Relaxed surfaces of Zn4Fe2O7 (P2/m)

Miller indices refer to the conventional cell with roughly a = 12.5 Å, b = 3.2 Å, c = 12.5 Å, beta = 120.0°. A slab's termination, or an adsorbate's site, needn't be the most stable one. Unless it was free, the lattice is the bulk crystal's, which may come from another functional.

A (100) slab (8 Fe, 28 O and 16 Zn atoms), relaxed in r2SCAN+U:
52
Lattice="6.5032 0 0 0 12.6673 0 0 0 23.8298" pbc="T T F"
Zn 1.626 11.756 7.474
Zn 4.877 11.756 7.474
O 1.626 1.054 7.686
O 4.877 1.054 7.686
O 0 10.954 7.78
O 3.252 10.954 7.78
Fe 0 1.412 8.579
Fe 3.252 1.412 8.579
O 0 3.054 9.514
O 3.252 3.054 9.514
Zn 0 10.862 9.749
Zn 3.252 10.862 9.749
O 0 0.219 10.031
O 3.252 0.219 10.031
Zn 1.626 3.387 10.419
Zn 4.877 3.387 10.419
O 1.626 10.228 10.607
O 4.877 10.228 10.607
O 0 7.357 11.047
O 3.252 7.357 11.047
Zn 1.626 8.39 11.247
Zn 4.877 8.39 11.247
Fe 0 0.805 11.777
Fe 3.252 0.805 11.777
O 1.626 4.766 11.82
O 4.877 4.766 11.82
O 1.626 1.855 12.009
O 4.877 1.855 12.009
Fe 0 5.817 12.053
Fe 3.252 5.817 12.053
Zn 1.626 10.899 12.582
Zn 4.877 10.899 12.582
O 0 11.931 12.782
O 3.252 11.931 12.782
O 1.626 9.06 13.223
O 4.877 9.06 13.223
Zn 1.626 3.234 13.41
Zn 4.877 3.234 13.41
O 0 6.402 13.799
O 3.252 6.402 13.799
Zn 0 8.426 14.081
Zn 3.252 8.426 14.081
O 0 3.567 14.316
O 3.252 3.567 14.316
Fe 0 5.209 15.251
Fe 3.252 5.209 15.251
O 0 8.334 16.05
O 3.252 8.334 16.05
O 1.626 5.568 16.144
O 4.877 5.568 16.144
Zn 1.626 7.533 16.356
Zn 4.877 7.533 16.356

A (012) slab (16 Fe, 56 O and 32 Zn atoms), relaxed in r2SCAN+U:
104
Lattice="12.5818 0 0 -6.0871 12.8724 0 0 0 25.1983" pbc="T T F"
O 1.22 6.818 7.499
O 4.298 7.827 7.569
O 4.295 1.469 7.804
O -0.661 11.129 7.824
O 3.899 4.655 7.883
Zn 9.562 4.393 8.041
Zn 2.142 5.194 8.213
O -1.86 7.973 8.2
Fe 2.639 8.044 8.172
O -1.274 5.116 8.254
Fe -0.415 6.81 8.298
Zn 1.177 11.222 8.357
Zn 7.63 1.851 8.492
O 9.361 2.628 8.542
O 8.278 5.712 8.508
Zn -1.19 12.794 8.546
Fe 4.541 3.053 8.554
Zn 4.724 6.326 8.603
Zn -1.217 9.649 8.732
O 6.436 3.294 8.766
O 1.936 9.634 8.94
O 7.254 0.118 9.001
Zn -3.198 7.067 9.209
O 1.189 3.994 9.429
O 2.864 6.72 9.58
Fe 7.12 4.774 9.666
Fe -0.469 4.631 9.892
O 5.617 5.707 10.202
O 0.014 6.461 10.309
Zn 9.637 2.601 10.434
O 3.943 2.92 10.507
O -1.645 12.616 10.477
O -0.694 9.431 10.587
Zn 1.378 9.631 10.809
Zn 7.673 0.156 10.932
Zn 2.074 3.229 10.937
O -2.853 6.974 11.039
Fe 1.846 6.562 11.061
O -1.536 3.772 11.169
O 8.104 4.075 11.199
O 9.271 1.092 11.441
Fe 4.565 1.335 11.384
Zn 4.534 4.743 11.445
Zn -1.206 7.82 11.538
Zn -0.916 11.149 11.463
O 6.396 1.527 11.712
O 1.137 11.343 11.767
O 1.908 8.18 11.923
O 2.637 5.067 12.009
Zn 9.39 5.386 11.954
O 1.004 2.333 12.235
Fe 7.059 3.083 12.462
Fe -0.571 3.228 12.734
O 5.483 3.977 12.961
Zn 9.681 0.926 13.243
O 3.85 1.243 13.187
O -1.507 11.003 13.273
O -0.734 7.84 13.43
O 0.093 4.784 13.485
Zn 1.32 8.033 13.732
Zn 1.609 11.364 13.658
Zn 1.953 1.567 13.75
Fe 1.924 4.975 13.812
O 9.801 5.219 13.756
O 10.966 2.237 14
O 8.024 2.538 14.028
Fe -1.445 12.621 14.134
O 3.254 12.211 14.159
Zn 4.413 3.08 14.258
Zn -1.183 6.155 14.264
Zn -0.973 9.553 14.386
O 1.098 9.752 14.61
O 2.544 3.389 14.689
O 2.048 6.566 14.719
Zn 9.433 3.709 14.762
O 0.387 12.722 14.887
O 0.871 0.605 14.996
Fe 6.956 1.68 15.304
Fe -0.631 1.539 15.532
O -2.462 12.464 15.617
O 5.298 2.317 15.768
Zn 3.599 12.117 15.989
O -0.764 6.193 16.196
O -1.527 9.552 16.258
O 0.053 3.018 16.433
Zn 1.619 9.534 16.464
Fe 1.949 3.257 16.643
Zn -4.323 12.857 16.594
O 10.791 0.6 16.69
O 9.708 3.682 16.654
Zn -1.144 4.46 16.705
Zn 1.597 6.39 16.651
Zn -0.773 7.961 16.839
O 7.76 1.196 16.943
Fe 0.816 12.373 16.898
Zn 4.346 1.116 16.983
Fe -2.236 11.139 17.025
O 2.261 11.211 16.999
Zn 9.505 1.918 17.154
O 2.589 1.655 17.314
O 2.204 4.842 17.39
O 1.066 8.054 17.372
O -3.896 11.354 17.626
O -0.818 12.365 17.699

A (012) slab (16 Fe, 56 O and 32 Zn atoms), relaxed in r2SCAN+U:
104
Lattice="12.5818 0 0 -6.0871 12.8724 0 0 0 26.2493" pbc="T T F"
O 0.574 5.594 7.031
Fe -0.6 6.708 7.803
Zn 1.705 4.659 8.117
O -2.061 7.91 8.248
O 3.579 4.422 8.327
O 0.578 8.134 8.296
O 4.179 1.31 8.372
O -0.608 11.046 8.419
Zn 9.527 4.353 8.674
Fe 2.199 8.406 8.932
O -1.469 5.357 8.962
Zn -1.022 9.317 9.025
Zn 1.146 11.298 9.01
Zn 7.538 1.906 9.105
O 9.305 2.585 9.117
Fe 4.437 2.892 9.091
O 8.207 5.674 9.083
Zn -1.265 12.651 9.153
O 6.294 3.335 9.257
Zn 4.211 5.726 9.479
O 7.139 0.194 9.64
Zn -3.03 6.997 9.577
O 2.35 10.041 9.715
O 1.046 3.957 9.818
O 2.87 6.999 9.896
Fe 7.044 4.777 10.213
Fe -0.465 4.843 10.447
O 5.488 5.641 10.826
Zn 9.678 2.565 10.994
O 3.882 2.867 11.047
O -0.546 9.386 10.997
O -1.724 12.574 11.074
O 0.229 6.372 11.243
Zn 1.996 3.285 11.299
O -2.742 6.948 11.435
Zn 1.45 9.733 11.494
Zn 7.62 0.184 11.554
Fe 2.021 6.678 11.583
O -1.557 3.831 11.659
O 8.045 4.097 11.731
Zn -0.989 11.033 11.946
Fe 4.52 1.293 11.967
Zn -1.075 7.759 11.951
O 9.213 1.133 12.068
Zn 4.566 4.58 12.146
O 6.335 1.597 12.188
Zn 9.443 5.383 12.369
O 1.036 11.387 12.382
O 2.691 5.104 12.471
O 2.118 8.267 12.505
O 0.959 2.39 12.628
Fe 7.106 3.048 13.029
Fe -0.612 3.259 13.222
O 5.535 3.916 13.624
O -1.711 10.911 13.746
O 3.803 1.202 13.781
Zn 9.633 0.922 13.882
O -0.629 7.792 13.869
Zn 1.928 1.726 14.105
O 0.16 4.709 14.065
O 9.863 5.173 14.183
Fe 1.975 5.013 14.285
Zn 1.396 8.145 14.306
Zn 1.483 11.42 14.3
O 11.031 2.209 14.52
O 8.051 2.475 14.593
Zn -1.125 6.122 14.697
Fe -1.613 12.501 14.668
Zn -1.043 9.445 14.758
O 3.149 12.231 14.817
Zn 4.499 3.021 14.952
O 0.178 12.807 15.009
O 2.613 3.439 15.204
O 2.131 6.604 15.178
Zn 9.398 3.74 15.257
O 0.954 9.793 15.255
O 1.007 0.665 15.425
Fe 6.959 1.463 15.804
Fe -0.55 1.529 16.038
O 5.449 2.35 16.434
O -2.462 12.18 16.355
O -1.943 9.138 16.536
O -0.646 6.113 16.612
Zn 3.437 12.182 16.674
Zn 2.283 0.58 16.772
O 0.201 2.97 16.994
O 9.772 3.721 17.134
Zn -1.042 4.4 17.146
Zn 1.672 6.527 17.099
O 10.869 0.632 17.168
Fe 2.058 3.414 17.161
Zn -0.739 7.881 17.242
Zn 1.429 9.862 17.227
O 7.963 0.949 17.289
Fe -1.791 10.773 17.32
Zn 9.549 1.953 17.576
O 1.015 8.133 17.833
O 2.916 1.884 17.925
O 2.313 4.995 17.88
O -0.171 11.044 17.958
O 2.468 11.268 18.003
Zn 4.79 1.647 18.134
Fe 1.008 12.471 18.448
O 5.921 0.713 19.22
